Relaxed crystal structures

Ca4NH5 (Immm), relaxed in r2SCAN:
{"group": "Immm", "cell": {"a": 3.589, "b": 6.531, "c": 12.84}, "sites": [["Ca", "4g", 0, 0.2584, 0], ["Ca", "4i", 0, 0, 0.3065], ["N", "2c", 0.5, 0.5, 0], ["H", "2b", 0, 0.5, 0.5], ["H", "8l", 0, 0.2704, 0.1774]]}

CaH(NH2) (Pnma), relaxed in r2SCAN:
{"group": "Pnma", "cell": {"a": 6.45, "b": 3.554, "c": 9.543}, "sites": [["Ca", "4c", 0.2506, 0.25, 0.0016], ["H", "4c", 0.4196, 0.25, 0.4004], ["N", "4c", 1.0738, 0.25, 0.6356], ["H", "8d", 0.0591, 0.0347, 0.7066]]}

CaH(NH2) (I41md), relaxed in r2SCAN:
{"group": "I4_1md", "cell": {"a": 4.881, "c": 10.308}, "sites": [["Ca", "4a", 0, 0, 0], ["N", "4a", 0, 0, 0.2338], ["H", "4a", 0, 0, 0.7741], ["H", "8b", 0.1659, 0, 0.2948]]}

CaH(NH2) (P212121), relaxed in r2SCAN:
{"group": "P2_12_12_1", "cell": {"a": 11.294, "b": 3.57, "c": 5.46}, "sites": [["Ca", "4a", 0.8596, 0.2724, 0.2847], ["H", "4a", 0.2073, 0.2741, 0.9909], ["N", "4a", 0.0568, 0.2661, 0.4749], ["H", "4a", 0.1018, 0.4149, 0.605], ["H", "4a", 1.024, 0.0563, 0.5837]]}

CaH(NH2) (Pnma), relaxed in r2SCAN:
{"group": "Pnma", "cell": {"a": 4.34, "b": 5.051, "c": 10.933}, "sites": [["Ca", "4c", -0.0477, 0.25, 0.1123], ["N", "4c", 0.0676, 0.25, 0.8973], ["H", "4c", -0.0486, 0.25, 0.3287], ["H", "4c", 0.2939, 0.25, 0.8713], ["H", "4c", 0.9483, 0.25, 0.8167]]}

CaH(NH2) (P21/c), relaxed in r2SCAN:
{"group": "P2_1/c", "cell": {"a": 6.591, "b": 6.73, "c": 6.454, "beta": 123.26}, "sites": [["Ca", "4e", 0.7359, 0.1311, 0.7797], ["N", "4e", 0.9617, 0.0996, 0.2234], ["H", "4e", 0.51, 0.1439, 0.3432], ["H", "4e", 0.9087, -0.0085, 0.2951], ["H", "4e", 0.1156, 0.1578, 0.374]]}

CaH(NH2) (Pmmn), relaxed in r2SCAN:
{"group": "Pmmn", "origin": 2, "cell": {"a": 4.259, "b": 3.747, "c": 7.912}, "sites": [["Ca", "2b", 0.25, 0.75, 0.1626], ["H", "2a", 0.25, 0.25, 0.9494], ["N", "2a", 0.25, 0.25, 0.3421], ["H", "4f", 0.0625, 0.25, 0.4225]]}
